Relaxed surfaces of NbCuO3 (C2/m)

Miller indices refer to the conventional cell with roughly a = 9.5 Å, b = 8.4 Å, c = 6.8 Å, beta = 90.9°. A slab's termination, or an adsorbate's site, needn't be the most stable one. Unless it was free, the lattice is the bulk crystal's, which may come from another functional.

A (110) slab (8 Cu, 8 Nb and 24 O atoms), relaxed in r2SCAN:
40
Lattice="6.407 0 0 -0.0431 6.7448 0 0 0 26.6504" pbc="T T F"
O 2.111 1.99 7.308
Cu 1.465 3.649 7.623
O 6.193 0.689 7.76
O 3.503 6.359 7.834
O 0.803 5.334 7.896
Cu 5.543 2.357 7.962
Nb 1.801 0.407 8.114
O 4.911 3.99 8.23
Nb 5.233 5.752 8.404
O 1.796 0.722 9.962
O 5.293 6.042 10.29
O 2.252 3.234 11.35
Nb 1.783 1.543 11.711
O 6.157 1.752 11.677
Cu 1.538 4.753 11.96
O 3.555 0.744 12.065
Nb 5.205 6.735 12.051
Cu 5.523 3.371 12.344
O 0.867 6.361 12.499
O 4.772 4.988 12.87
O 1.592 1.756 13.78
O 5.497 0.384 14.151
Cu 0.841 3.374 14.306
Nb 1.159 0.009 14.599
O 2.809 6.001 14.585
Cu 4.826 1.991 14.69
Nb 4.581 5.202 14.939
O 0.207 4.993 14.973
O 4.112 3.511 15.3
O 1.071 0.703 16.36
O 4.568 6.023 16.689
Nb 1.131 0.993 18.246
O 1.453 2.755 18.42
Nb 4.563 6.337 18.536
Cu 0.821 4.388 18.688
O 2.861 0.386 18.816
O 5.561 1.41 18.754
O 0.171 6.056 18.89
Cu 4.899 3.095 19.027
O 4.252 4.755 19.342

A (110) slab (8 Cu, 8 Nb and 24 O atoms), relaxed in r2SCAN:
40
Lattice="6.407 0 0 -0.0431 6.7448 0 0 0 27.1241" pbc="T T F"
O 6.292 6.059 7.304
O 0.673 1.797 8.64
O 3.143 3.278 8.56
O 4.236 0.695 8.81
Nb 6.043 6.741 8.842
Nb 2.62 1.657 9.141
Cu 2.344 4.797 9.095
Cu -0.002 3.408 9.333
O 1.645 6.426 9.581
O 5.598 5.021 9.868
O 2.458 1.81 11.025
O 6.249 0.414 11.243
Cu 1.58 3.377 11.498
O 3.472 5.992 11.57
Cu 5.582 2.019 11.751
Nb 5.199 5.251 11.827
Nb 1.695 6.682 11.771
O 0.897 4.968 12.13
O 4.805 3.55 12.243
O 1.788 0.657 13.464
O 5.278 6.051 13.66
O 2.261 3.159 14.881
O 6.169 1.74 14.994
Nb 1.867 1.457 15.297
Nb 5.37 0.026 15.353
Cu 1.484 4.69 15.373
O 3.594 0.717 15.554
Cu 5.485 3.331 15.626
O 0.817 6.295 15.881
O 4.608 4.899 16.099
O 1.468 1.688 17.257
O 5.421 0.283 17.543
Cu 0.661 3.301 17.791
Cu 4.722 1.912 18.029
Nb 4.446 5.052 17.983
O 2.83 6.013 18.314
Nb 0.98 6.712 18.282
O -0.015 4.911 18.484
O 3.923 3.43 18.564
O 0.774 0.649 19.82

A (111) slab (12 Cu, 12 Nb and 36 O atoms), relaxed in r2SCAN with the first 24 atoms held:
60
Lattice="6.407 0 0 -0.7449 9.3028 0 0 0 29.2983" pbc="T T F"
Cu 4.842 2.405 11.99
O 0.172 8.461 12.007
O 5.49 0.842 12.674
Cu 0.82 6.898 12.691
O 4.061 7.721 13.231
Nb 1.149 0.884 13.271
O 1.524 5.361 13.28
O 2.865 0.374 13.799
Cu 4.807 6.171 13.94
O 0.993 2.592 14.005
O 5.44 4.533 14.556
Nb 3.881 9.279 14.565
Nb 1.08 4.41 14.734
O -0.48 9.156 14.742
O 4.712 1.794 15.294
Cu 0.153 7.518 15.358
O 2.84 4.012 15.499
Nb 4.556 3.502 16.027
O 3.436 8.327 16.018
O 0.899 5.968 16.067
O 0.215 3.544 16.625
Cu 4.14 6.791 16.607
Cu 0.863 1.981 17.309
O 4.788 5.228 17.291
O 0.912 4.682 7.846
Cu 1.404 2.959 8.323
O 2.002 1.286 8.764
O 4.654 3.53 9.098
O 0.845 7.637 9.09
Nb 1.113 5.773 9.268
Cu 5.434 1.94 9.538
O 2.831 5.521 9.773
O 6.101 0.246 9.979
Nb 1.728 0.066 10.05
Nb 4.497 4.754 10.453
O 4.823 6.774 10.633
O 0.14 4.883 10.664
O 2.757 8.867 10.774
Cu 0.834 3.18 11.001
Nb 4.488 8.422 11.388
O 1.629 1.574 11.47
O 3.94 3.99 11.984
O 1.765 0.396 17.315
O 4.076 2.812 17.828
Nb 0.472 5.267 17.91
Cu 4.871 1.206 18.297
O 2.203 4.822 18.525
O 4.821 8.806 18.634
O 0.138 6.914 18.665
Nb 0.464 8.935 18.845
Nb 3.977 4.32 19.248
O 6.011 4.14 19.319
O 2.129 8.168 19.526
Cu 0.271 2.447 19.761
Nb 3.847 7.916 20.03
O 1.052 0.857 20.2
O 4.116 6.052 20.208
O 3.703 3.1 20.534
Cu 4.301 1.427 20.975
O 4.048 9.006 21.452

A (010) slab (12 Cu, 12 Nb and 36 O atoms), relaxed in r2SCAN:
60
Lattice="6.745 0 0 0.0818 9.5439 0 0 0 29.254" pbc="T T F"
Cu 3.372 0 6.675
O 5.201 0.212 6.667
O 1.626 9.332 6.667
Nb 0 0 7.6
O 0.364 1.458 8.772
O 6.463 8.086 8.772
O 2.956 2.255 9.768
O 3.871 7.289 9.768
Cu 4.622 2.869 10.063
Cu 2.205 6.675 10.063
Nb 1.216 2.298 10.274
Nb 5.611 7.246 10.274
O 6.331 3.437 10.408
O 0.496 6.107 10.408
O 1.763 3.904 11.485
Cu 3.413 4.772 11.457
O 5.064 5.64 11.485
O 0.908 1.089 11.688
O 5.919 8.455 11.688
Nb 0.041 4.772 11.928
Nb 0 0 12.959
O 6.069 3.548 13.222
O 0.758 5.996 13.222
O 5.017 0.918 13.268
O 1.81 8.626 13.268
Cu 3.372 0 13.352
O 0.42 1.246 14.627
Cu 2.04 2.098 14.627
Nb 5.265 2.518 14.627
O 3.553 3.05 14.627
O 3.274 6.494 14.627
Nb 1.562 7.026 14.627
Cu 4.787 7.446 14.627
O 6.407 8.298 14.627
Cu 3.372 0 15.902
O 5.017 0.918 15.986
O 6.069 3.548 16.032
O 0.758 5.996 16.032
O 1.81 8.626 15.986
Nb 0 0 16.294
Nb 0.041 4.772 17.326
O 0.908 1.089 17.566
O 5.919 8.455 17.566
O 1.763 3.904 17.769
Cu 3.413 4.772 17.796
O 5.064 5.64 17.769
O 6.331 3.437 18.846
O 0.496 6.107 18.846
Nb 1.216 2.298 18.979
Nb 5.611 7.246 18.979
Cu 4.622 2.869 19.19
Cu 2.205 6.675 19.19
O 2.956 2.255 19.486
O 3.871 7.289 19.486
O 0.364 1.458 20.482
O 6.463 8.086 20.482
Nb 0 0 21.654
Cu 3.372 0 22.579
O 5.201 0.212 22.587
O 1.626 9.332 22.587

A (11-1) slab (12 Cu, 12 Nb and 36 O atoms), relaxed in r2SCAN:
60
Lattice="6.407 0 0 0.6588 9.2498 0 0 0 28.5932" pbc="T T F"
O 1.646 3.563 8.187
O 5.504 8.371 8.193
O 4.567 5.589 8.578
O 0.829 0.435 8.882
O 3.585 1.526 8.92
Cu 1.295 5.238 8.854
Nb 5.261 0.671 9.144
Cu 5.346 4.058 9.092
Nb 1.874 2.285 9.448
O 0.879 6.892 9.541
Nb 5.299 6.915 9.548
O 6.079 2.486 9.723
O 3.612 7.855 10.036
Nb 1.934 8.392 10.522
O 6.062 8.936 10.733
O 2.53 3.311 10.794
O 1.54 0.845 11.318
Cu 5.482 3.015 11.42
O 5.306 6.26 11.436
Cu 1.616 4.149 12.073
O 1.683 7.515 12.162
Cu 4.838 0.425 12.309
Cu 0.855 1.672 12.844
O 4.74 3.866 12.88
Nb 5.278 5.751 13.227
O 0.848 5.128 13.403
O 4.186 1.11 13.833
O 3.563 6.312 13.794
Nb 1.787 7.058 14.034
O 6.104 7.306 14.168
O 0.217 2.478 14.425
Nb 4.534 2.726 14.559
O 2.758 3.471 14.8
O 2.135 8.674 14.76
O 5.473 4.656 15.19
Nb 1.043 4.032 15.366
O 1.581 5.917 15.713
Cu 5.466 8.111 15.749
Cu 0.824 0.109 16.284
O 4.638 2.268 16.431
Cu 4.704 5.635 16.52
O 1.015 3.523 17.158
Cu 0.839 6.769 17.173
O 4.781 8.938 17.275
O 3.791 6.472 17.799
O 0.258 0.848 17.86
Nb 4.387 1.391 18.071
O 2.709 1.928 18.557
O 6.649 7.297 18.87
Nb 1.022 2.868 19.045
O 5.442 2.891 19.052
Nb 4.447 7.498 19.145
Nb 1.06 9.113 19.449
Cu 0.974 5.726 19.501
O 4.833 0.099 19.711
Cu 5.026 4.546 19.74
O 2.736 8.257 19.673
O 1.754 4.194 20.015
O 0.817 1.412 20.4
O 4.675 6.221 20.406
